Relaxed structures from a DFT study of Al on In's site in free-standing monolayer InSe

They can include metastable forms and reference structures, such as a clean host or a free molecule. Learned potentials proposed many of the starting structures, and made any amorphous part.

A slab (AlIn71Se72, charge +1, net moment 1 μB), relaxed in HSE06:
144
Lattice="24.2335 0 0 -12.1167 20.9868 0 0 0 21" pbc="T T F"
Se 4.064 2.346 7.812
Se 20.17 2.346 7.812
Se -2.023 5.85 7.832
Se 2.023 5.85 7.832
Se -8.062 16.31 7.832
Se 8.062 16.31 7.832
Se 12.117 16.294 7.812
Se -6.039 19.814 7.832
Se 6.039 19.814 7.832
Se 8.087 2.331 7.862
Se 12.117 2.331 7.861
Se 16.147 2.331 7.862
Se 6.062 5.838 7.862
Se 10.099 5.83 7.862
Se 14.135 5.83 7.862
Se 18.172 5.838 7.862
Se -4.04 9.332 7.863
Se 0 9.331 7.861
Se 4.041 9.332 7.863
Se 8.077 9.328 7.861
Se 12.117 9.326 7.862
Se 16.157 9.328 7.861
Se -6.055 12.822 7.863
Se -2.018 12.826 7.86
Se 2.019 12.826 7.86
Se 6.056 12.822 7.863
Se 10.092 12.818 7.862
Se 14.142 12.818 7.862
Se -4.036 16.321 7.861
Se 0 16.322 7.86
Se 4.036 16.321 7.861
Se -2.014 19.82 7.863
Se 2.015 19.82 7.863
Se 0 2.324 7.991
Se -10.104 19.825 7.991
Se 10.105 19.825 7.991
In 4.113 0.038 9.085
In 8.09 -0.001 9.113
In 12.117 0.003 9.12
In 16.144 -0.001 9.113
In 20.121 0.038 9.085
In 2.09 3.543 9.085
In 6.078 3.509 9.105
In 10.106 3.502 9.118
In 14.128 3.502 9.118
In 18.156 3.509 9.105
In 22.145 3.543 9.085
In -4.044 7.006 9.113
In 0 7.002 9.104
In 4.044 7.006 9.113
In 8.087 7.001 9.118
In 12.117 6.996 9.119
In 16.148 7.001 9.118
In -2.02 10.498 9.117
In 2.02 10.498 9.116
In 6.062 10.492 9.12
In 10.097 10.484 9.118
In 14.137 10.484 9.118
In 18.173 10.492 9.12
In -8.071 13.981 9.113
In -4.035 13.988 9.117
In 0 13.991 9.117
In 4.035 13.988 9.117
In 8.071 13.981 9.113
In 12.117 13.969 9.105
In 10.093 17.406 9.085
In 14.141 17.406 9.086
In -6.053 17.486 9.104
In -2.015 17.487 9.116
In 2.015 17.487 9.117
In 6.053 17.486 9.104
In 0 0 9.198
In 8.079 -0.001 11.916
In 12.117 0.003 11.921
In 16.156 -0.001 11.916
In 4.101 0.064 11.873
In 20.133 0.064 11.873
In 2.106 3.52 11.873
In 6.082 3.511 11.909
In 10.106 3.501 11.918
In 14.128 3.501 11.918
In 18.152 3.511 11.91
In 22.128 3.52 11.873
In -4.038 6.997 11.916
In 0 6.991 11.904
In 4.038 6.997 11.916
In 8.085 7.001 11.918
In 12.117 6.996 11.919
In 16.149 7.001 11.918
In -2.019 10.495 11.916
In 2.019 10.495 11.916
In 6.061 10.492 11.921
In 10.097 10.484 11.918
In 14.138 10.484 11.918
In 18.173 10.492 11.921
In -8.076 13.991 11.917
In -4.037 13.991 11.916
In 0 13.991 11.917
In 4.038 13.991 11.916
In 8.077 13.991 11.917
In 12.117 13.964 11.91
In 10.122 17.403 11.873
In 14.112 17.404 11.873
In -6.062 17.491 11.904
In -2.018 17.488 11.916
In 2.018 17.488 11.916
In 6.063 17.491 11.904
Al 0 0 12.1
Se 0 2.233 12.944
Se -10.182 19.87 12.943
Se 10.183 19.87 12.944
Se 4.058 2.343 13.188
Se 8.081 2.331 13.167
Se 12.117 2.331 13.177
Se 16.154 2.331 13.167
Se 20.177 2.343 13.188
Se -2.009 5.808 13.169
Se 2.01 5.808 13.169
Se 6.059 5.832 13.167
Se 10.097 5.83 13.174
Se 14.137 5.83 13.175
Se 18.175 5.832 13.167
Se -4.035 9.323 13.17
Se 0 9.314 13.163
Se 4.036 9.323 13.17
Se 8.078 9.328 13.177
Se 12.117 9.328 13.175
Se 16.156 9.328 13.177
Se -6.06 12.83 13.17
Se -2.02 12.825 13.172
Se 2.02 12.825 13.172
Se 6.061 12.83 13.17
Se 10.095 12.824 13.167
Se 14.139 12.824 13.167
Se -8.091 16.343 13.169
Se -4.05 16.33 13.163
Se 0 16.324 13.172
Se 4.051 16.33 13.163
Se 8.092 16.342 13.169
Se 12.117 16.302 13.188
Se -6.082 19.823 13.169
Se -2.024 19.82 13.17
Se 2.025 19.82 13.17
Se 6.082 19.823 13.169

A slab (AlIn71Se72), relaxed in HSE06:
144
Lattice="24.2335 0 0 -12.1167 20.9868 0 0 0 21" pbc="T T F"
Se 4.046 2.336 7.828
Se 20.187 2.336 7.827
Se -2.019 5.83 7.846
Se 2.019 5.83 7.846
Se -8.077 16.324 7.846
Se 8.077 16.324 7.845
Se 12.117 16.315 7.827
Se -6.058 19.82 7.846
Se 6.058 19.82 7.845
Se 0 2.278 7.889
Se 8.079 2.331 7.864
Se 12.117 2.331 7.865
Se 16.154 2.331 7.864
Se 6.059 5.831 7.864
Se 10.097 5.83 7.867
Se 14.136 5.83 7.867
Se 18.175 5.831 7.864
Se -4.039 9.326 7.867
Se 0 9.328 7.86
Se 4.04 9.326 7.867
Se 8.077 9.328 7.865
Se 12.117 9.327 7.867
Se 16.156 9.328 7.865
Se -6.06 12.825 7.867
Se -2.019 12.825 7.864
Se 2.019 12.825 7.863
Se 6.06 12.825 7.867
Se 10.096 12.824 7.864
Se 14.137 12.824 7.864
Se -4.038 16.323 7.86
Se 0 16.323 7.864
Se 4.038 16.323 7.86
Se -10.144 19.848 7.89
Se -2.02 19.822 7.867
Se 2.02 19.822 7.867
Se 10.145 19.848 7.891
In 4.029 0.002 9.077
In 12.117 0 9.121
In 20.204 0.003 9.077
In 2.017 3.488 9.077
In 6.052 3.494 9.107
In 10.098 3.497 9.119
In 14.136 3.497 9.119
In 18.182 3.494 9.107
In 22.216 3.488 9.078
In -4.033 6.99 9.114
In 0 6.991 9.104
In 4.033 6.99 9.114
In 8.077 6.996 9.119
In 12.117 6.996 9.12
In 16.156 6.996 9.119
In -6.058 10.493 9.12
In -2.018 10.493 9.116
In 2.019 10.493 9.117
In 6.059 10.493 9.12
In 10.097 10.494 9.119
In 14.137 10.494 9.118
In -8.079 13.999 9.114
In -4.039 13.992 9.116
In 0 13.991 9.117
In 4.039 13.992 9.116
In 8.079 13.999 9.114
In 12.117 13.999 9.107
In -6.063 17.491 9.104
In -2.02 17.488 9.117
In 2.02 17.488 9.116
In 6.063 17.491 9.104
In 10.105 17.495 9.078
In 14.128 17.496 9.078
In -4.047 20.984 9.114
In 4.047 20.984 9.114
In 0.001 0.002 9.305
In 4.019 0.028 11.873
In 12.117 -0.001 11.92
In 20.215 0.028 11.873
In 2.032 3.466 11.873
In 6.054 3.496 11.907
In 10.097 3.496 11.918
In 14.137 3.496 11.918
In 18.18 3.496 11.907
In 22.202 3.465 11.874
In -4.027 6.98 11.914
In 0 6.979 11.903
In 4.027 6.98 11.914
In 8.076 6.996 11.918
In 12.117 6.996 11.92
In 16.157 6.996 11.918
In -6.058 10.494 11.92
In -2.018 10.49 11.915
In 2.018 10.49 11.916
In 6.058 10.494 11.92
In 10.096 10.495 11.918
In 14.138 10.495 11.917
In -8.085 14.01 11.914
In -4.041 13.994 11.915
In 0 13.991 11.917
In 4.041 13.994 11.915
In 8.085 14.01 11.914
In 12.117 13.997 11.907
In -6.072 17.497 11.903
In -2.023 17.489 11.916
In 2.023 17.489 11.915
In 6.072 17.497 11.903
In 10.132 17.494 11.873
In 14.101 17.495 11.874
In -4.058 20.984 11.915
In 4.058 20.984 11.914
Al 0.001 0.001 12.01
Se 0 2.203 13.058
Se -10.209 19.886 13.057
Se 10.21 19.886 13.055
Se 4.036 2.33 13.169
Se 8.072 2.331 13.165
Se 12.117 2.331 13.174
Se 16.162 2.331 13.164
Se 20.197 2.33 13.169
Se -2.006 5.789 13.154
Se 2.006 5.789 13.154
Se 6.054 5.825 13.165
Se 10.095 5.829 13.172
Se 14.138 5.829 13.171
Se 18.179 5.825 13.164
Se -4.035 9.317 13.166
Se 0 9.312 13.163
Se 4.035 9.317 13.166
Se 8.077 9.328 13.173
Se 12.117 9.33 13.171
Se 16.156 9.328 13.173
Se -6.066 12.834 13.166
Se -2.021 12.824 13.168
Se 2.021 12.824 13.169
Se 6.066 12.834 13.166
Se 10.099 12.832 13.164
Se 14.134 12.831 13.164
Se -4.053 16.331 13.163
Se 0 16.325 13.169
Se 4.052 16.331 13.163
Se 12.117 16.326 13.169
Se -8.106 16.356 13.154
Se 8.106 16.356 13.154
Se -6.1 19.829 13.154
Se -2.03 19.823 13.166
Se 2.03 19.823 13.166
Se 6.101 19.829 13.154

A slab (AlIn71Se72, charge +2), relaxed in rev-vdW-DF2:
144
Lattice="24.2958 0 0 -12.1479 21.0408 0 0 0 21" pbc="T T F"
Se 8.117 2.338 7.819
Se 12.148 2.335 7.821
Se 16.18 2.338 7.818
Se 4.093 2.362 7.756
Se 20.205 2.362 7.756
Se 0.001 2.526 7.764
Se 10.126 5.846 7.82
Se 14.169 5.846 7.819
Se -2.034 5.866 7.811
Se 2.034 5.866 7.812
Se 6.083 5.86 7.819
Se 18.213 5.86 7.819
Se 12.148 9.348 7.82
Se -4.05 9.36 7.822
Se 0 9.356 7.821
Se 4.05 9.36 7.822
Se 8.096 9.353 7.821
Se 16.2 9.353 7.82
Se 10.115 12.843 7.818
Se 14.182 12.843 7.818
Se -6.067 12.853 7.823
Se -2.023 12.859 7.824
Se 2.023 12.859 7.825
Se 6.067 12.853 7.823
Se -8.084 16.346 7.811
Se 8.084 16.346 7.811
Se 12.148 16.316 7.757
Se -4.045 16.362 7.82
Se 0 16.363 7.825
Se 4.045 16.362 7.82
Se -9.96 19.778 7.765
Se 9.96 19.777 7.763
Se -6.05 19.868 7.812
Se -2.017 19.868 7.822
Se 2.016 19.868 7.822
Se 6.05 19.868 7.811
In -0.001 -0.001 8.082
In 8.132 0.006 9.116
In 12.147 0.004 9.121
In 16.163 0.007 9.115
In 4.154 0.075 9.089
In 20.142 0.076 9.088
In 6.124 3.535 9.101
In 10.141 3.517 9.117
In 14.156 3.517 9.116
In 18.173 3.535 9.1
In 2.144 3.558 9.089
In 22.154 3.559 9.088
In 0 7.034 9.109
In 4.071 7.04 9.115
In 8.116 7.023 9.116
In 12.148 7.013 9.117
In 16.179 7.023 9.116
In 20.225 7.04 9.115
In -2.025 10.528 9.118
In 2.025 10.527 9.118
In 6.077 10.518 9.121
In 10.124 10.5 9.116
In 14.172 10.501 9.116
In 18.219 10.518 9.121
In -4.043 14.023 9.118
In 0 14.027 9.12
In 4.043 14.023 9.118
In 8.087 13.995 9.116
In 12.149 13.969 9.102
In 16.208 13.995 9.116
In 10.136 17.405 9.088
In 14.159 17.405 9.089
In -6.057 17.523 9.108
In -2.019 17.531 9.118
In 2.018 17.531 9.118
In 6.056 17.523 9.108
In 8.117 0.005 11.926
In 12.148 0.003 11.931
In 16.179 0.005 11.926
In 4.13 0.093 11.889
In 20.166 0.093 11.888
In 2.144 3.53 11.889
In 6.125 3.537 11.916
In 10.14 3.516 11.926
In 14.156 3.516 11.925
In 18.171 3.537 11.915
In 22.153 3.529 11.888
In -0.001 7.021 11.912
In 4.063 7.027 11.926
In 8.115 7.024 11.925
In 12.148 7.013 11.926
In 16.181 7.024 11.924
In 20.234 7.026 11.926
In -2.024 10.524 11.927
In 2.024 10.524 11.927
In 6.076 10.519 11.931
In 10.123 10.502 11.925
In 14.173 10.502 11.925
In 18.219 10.519 11.931
In -4.046 14.026 11.927
In 0 14.027 11.928
In 4.046 14.026 11.927
In 8.095 14.01 11.927
In 12.148 13.968 11.917
In 16.201 14.01 11.926
In 10.163 17.419 11.888
In 14.133 17.42 11.889
In -6.067 17.53 11.911
In -2.022 17.532 11.927
In 2.022 17.532 11.926
In 6.068 17.53 11.912
Al 0 0 12.823
Se 0 2.324 13.099
Se -10.135 19.88 13.097
Se 10.135 19.879 13.096
Se 8.108 2.34 13.215
Se 12.148 2.337 13.224
Se 16.188 2.34 13.215
Se 4.087 2.36 13.244
Se 20.209 2.36 13.243
Se -2.018 5.82 13.201
Se 2.018 5.82 13.2
Se 10.125 5.846 13.222
Se 14.171 5.846 13.221
Se 6.081 5.852 13.215
Se 18.215 5.852 13.214
Se -4.046 9.349 13.221
Se 0 9.339 13.214
Se 4.046 9.349 13.222
Se 12.148 9.35 13.221
Se 8.098 9.352 13.225
Se 16.198 9.352 13.224
Se 10.121 12.849 13.215
Se 14.176 12.849 13.216
Se -6.074 12.862 13.221
Se -2.025 12.858 13.221
Se 2.025 12.858 13.22
Se 6.074 12.863 13.221
Se 12.148 16.322 13.243
Se -8.116 16.383 13.202
Se -4.061 16.372 13.215
Se 0 16.366 13.22
Se 4.06 16.372 13.215
Se 8.116 16.384 13.201
Se -6.098 19.878 13.201
Se -2.028 19.87 13.222
Se 2.028 19.87 13.222
Se 6.098 19.878 13.2

A slab (AlIn71Se72, charge +1, net moment 1 μB), relaxed in rev-vdW-DF2:
144
Lattice="24.2958 0 0 -12.1479 21.0408 0 0 0 21" pbc="T T F"
Se 4.069 2.35 7.79
Se 8.103 2.336 7.814
Se 12.148 2.335 7.827
Se 16.193 2.335 7.814
Se 20.226 2.35 7.792
Se 10.121 5.844 7.832
Se 14.174 5.844 7.832
Se -2.026 5.862 7.795
Se 2.026 5.862 7.796
Se 6.074 5.85 7.814
Se 18.221 5.85 7.814
Se -4.05 9.352 7.823
Se 0 9.355 7.814
Se 4.05 9.352 7.822
Se 8.096 9.353 7.827
Se 12.148 9.354 7.832
Se 16.199 9.353 7.827
Se -6.074 12.858 7.822
Se -2.026 12.858 7.826
Se 2.025 12.858 7.826
Se 6.074 12.858 7.822
Se 10.119 12.856 7.814
Se 14.177 12.855 7.813
Se 12.148 16.342 7.792
Se -8.085 16.355 7.795
Se -4.046 16.363 7.814
Se 0 16.366 7.826
Se 4.046 16.363 7.814
Se 8.084 16.355 7.794
Se -6.059 19.864 7.795
Se -2.024 19.872 7.822
Se 2.024 19.872 7.822
Se 6.058 19.865 7.795
Se -0.001 2.294 7.921
Se -10.162 19.894 7.921
Se 10.162 19.895 7.923
In 4.086 0.013 9.069
In 8.102 0 9.107
In 16.194 0 9.107
In 20.209 0.013 9.07
In 2.055 3.532 9.069
In 6.089 3.516 9.1
In 10.123 3.503 9.111
In 14.173 3.502 9.111
In 18.206 3.516 9.101
In 22.241 3.533 9.071
In -4.051 7.016 9.108
In -0.001 7.02 9.096
In 4.051 7.016 9.108
In 8.095 7.016 9.111
In 12.148 7.014 9.112
In 16.201 7.016 9.111
In -6.071 10.522 9.113
In -2.024 10.519 9.11
In 2.023 10.519 9.11
In 6.071 10.522 9.113
In 10.119 10.523 9.111
In 14.176 10.523 9.111
In -8.098 14.024 9.107
In -4.05 14.029 9.11
In 0 14.027 9.11
In 4.05 14.029 9.109
In 8.097 14.025 9.107
In 12.148 14.008 9.101
In -6.069 17.531 9.096
In -2.027 17.534 9.109
In 2.026 17.534 9.109
In 6.069 17.531 9.096
In 10.116 17.495 9.07
In 14.179 17.495 9.07
In 0 21.037 9.113
In 0.001 0.001 9.32
In 4.079 0.04 11.874
In 8.09 0 11.916
In 16.205 0 11.916
In 20.216 0.04 11.875
In 2.073 3.512 11.874
In 6.092 3.518 11.908
In 10.122 3.501 11.919
In 14.173 3.501 11.919
In 18.203 3.518 11.908
In 22.222 3.511 11.876
In -4.045 7.006 11.917
In -0.001 7.009 11.903
In 4.045 7.007 11.916
In 8.093 7.015 11.919
In 12.148 7.013 11.921
In 16.202 7.016 11.919
In -6.07 10.522 11.922
In -2.023 10.516 11.917
In 2.022 10.516 11.917
In 6.07 10.522 11.922
In 10.118 10.523 11.919
In 14.177 10.524 11.919
In -8.103 14.034 11.916
In -4.052 14.031 11.917
In 0 14.027 11.918
In 4.052 14.031 11.917
In 8.103 14.035 11.916
In 12.148 14.005 11.908
In -6.078 17.536 11.903
In -2.03 17.534 11.917
In 2.029 17.535 11.917
In 6.078 17.536 11.903
In 10.142 17.489 11.875
In 14.152 17.488 11.875
In 0 21.037 11.922
Al -0.001 0 12.055
Se 0 2.228 13.031
Se -10.218 19.927 13.029
Se 10.217 19.927 13.03
Se 4.06 2.344 13.201
Se 8.095 2.335 13.209
Se 12.148 2.335 13.206
Se 16.2 2.335 13.209
Se 20.235 2.345 13.201
Se -2.012 5.82 13.199
Se 2.011 5.82 13.199
Se 6.07 5.843 13.209
Se 10.119 5.843 13.2
Se 14.176 5.843 13.2
Se 18.225 5.844 13.21
Se -4.045 9.343 13.205
Se 0 9.338 13.204
Se 4.045 9.343 13.205
Se 8.096 9.353 13.206
Se 12.148 9.356 13.2
Se 16.199 9.353 13.206
Se -6.079 12.866 13.205
Se -2.027 12.857 13.201
Se 2.027 12.857 13.201
Se 6.079 12.866 13.205
Se 10.122 12.862 13.209
Se 14.174 12.862 13.21
Se -8.114 16.388 13.199
Se -4.061 16.372 13.203
Se 0 16.368 13.201
Se 4.06 16.372 13.203
Se 8.113 16.388 13.199
Se 12.147 16.352 13.2
Se -6.102 19.873 13.198
Se -2.034 19.872 13.205
Se 2.034 19.872 13.205
Se 6.101 19.873 13.199

A slab (AlIn71Se72), relaxed in rev-vdW-DF2:
144
Lattice="24.2958 0 0 -12.1479 21.0408 0 0 0 21" pbc="T T F"
Se 4.057 2.342 7.791
Se 8.101 2.337 7.823
Se 12.148 2.337 7.826
Se 16.195 2.337 7.823
Se 20.238 2.342 7.787
Se -2.023 5.845 7.805
Se 2.024 5.846 7.804
Se 6.075 5.847 7.822
Se 10.123 5.845 7.828
Se 14.173 5.845 7.827
Se 18.221 5.847 7.822
Se -4.05 9.35 7.827
Se 0 9.353 7.819
Se 4.05 9.35 7.827
Se 8.098 9.352 7.826
Se 12.148 9.351 7.827
Se 16.198 9.352 7.826
Se -6.075 12.859 7.827
Se -2.025 12.858 7.824
Se 2.024 12.858 7.824
Se 6.075 12.859 7.827
Se 10.122 12.857 7.822
Se 14.174 12.857 7.821
Se -8.098 16.367 7.806
Se -4.048 16.364 7.82
Se 0 16.365 7.824
Se 4.047 16.364 7.82
Se 8.096 16.365 7.802
Se 12.148 16.355 7.787
Se -6.073 19.871 7.803
Se -2.025 19.873 7.828
Se 2.025 19.873 7.827
Se 6.073 19.87 7.803
Se 0 2.269 7.857
Se -10.182 19.906 7.856
Se 10.183 19.906 7.86
In 4.037 -0.001 9.07
In 12.148 0 9.117
In 20.257 0.001 9.07
In -2.02 3.495 9.07
In 2.018 3.497 9.07
In 6.069 3.504 9.102
In 10.123 3.506 9.115
In 14.173 3.506 9.115
In 18.227 3.504 9.102
In -4.043 7.008 9.109
In 0 7.009 9.098
In 4.044 7.008 9.109
In 8.098 7.014 9.115
In 12.148 7.014 9.117
In 16.198 7.014 9.114
In -6.074 10.521 9.116
In -2.024 10.52 9.112
In 2.023 10.52 9.112
In 6.074 10.521 9.116
In 10.122 10.521 9.115
In 14.173 10.521 9.114
In -8.101 14.036 9.109
In -4.049 14.028 9.113
In 0 14.027 9.114
In 4.049 14.028 9.112
In 8.101 14.036 9.109
In 12.148 14.033 9.102
In -10.132 17.545 9.07
In -6.077 17.537 9.099
In -2.026 17.533 9.113
In 2.025 17.533 9.113
In 6.077 17.536 9.098
In 10.129 17.542 9.069
In -4.058 21.039 9.109
In 4.058 21.038 9.109
In 0.003 0.001 9.338
In 4.033 0.026 11.874
In 12.149 0 11.924
In 20.263 0.027 11.872
In 2.038 3.479 11.873
In 6.073 3.507 11.91
In 10.123 3.505 11.921
In 14.173 3.505 11.921
In 18.224 3.506 11.909
In 22.258 3.476 11.874
In -4.037 6.998 11.917
In 0 6.999 11.904
In 4.038 6.998 11.917
In 8.097 7.014 11.921
In 12.148 7.014 11.923
In 16.199 7.014 11.921
In -6.073 10.521 11.923
In -2.023 10.517 11.919
In 2.022 10.517 11.919
In 6.074 10.521 11.923
In 10.122 10.522 11.921
In 14.174 10.522 11.921
In -8.106 14.045 11.917
In -4.051 14.03 11.919
In 0 14.027 11.921
In 4.051 14.03 11.919
In 8.106 14.045 11.917
In 12.149 14.03 11.909
In -6.086 17.542 11.905
In -2.029 17.534 11.919
In 2.028 17.534 11.919
In 6.086 17.541 11.905
In 10.155 17.535 11.872
In 14.139 17.538 11.873
In -4.068 21.039 11.917
In 4.069 21.038 11.917
Al 0.003 0.001 12.05
Se 0 2.213 13.1
Se -10.23 19.935 13.101
Se 10.232 19.935 13.094
Se 4.047 2.337 13.202
Se 8.093 2.337 13.205
Se 12.148 2.338 13.213
Se 16.203 2.336 13.204
Se 20.248 2.337 13.204
Se -2.01 5.804 13.191
Se 2.01 5.805 13.193
Se 6.07 5.841 13.205
Se 10.122 5.844 13.21
Se 14.175 5.844 13.21
Se 18.226 5.84 13.204
Se -4.045 9.341 13.205
Se 0 9.336 13.202
Se 4.045 9.341 13.205
Se 8.098 9.352 13.212
Se 12.148 9.354 13.21
Se 16.198 9.352 13.212
Se -6.081 12.867 13.205
Se -2.027 12.857 13.208
Se 2.026 12.857 13.208
Se 6.081 12.867 13.204
Se 10.125 12.864 13.203
Se 14.171 12.864 13.204
Se -8.127 16.398 13.191
Se -4.063 16.373 13.203
Se 0 16.367 13.208
Se 4.062 16.372 13.202
Se 8.126 16.398 13.193
Se 12.147 16.367 13.203
Se -6.115 19.879 13.194
Se -2.035 19.874 13.205
Se 2.036 19.874 13.205
Se 6.116 19.879 13.193
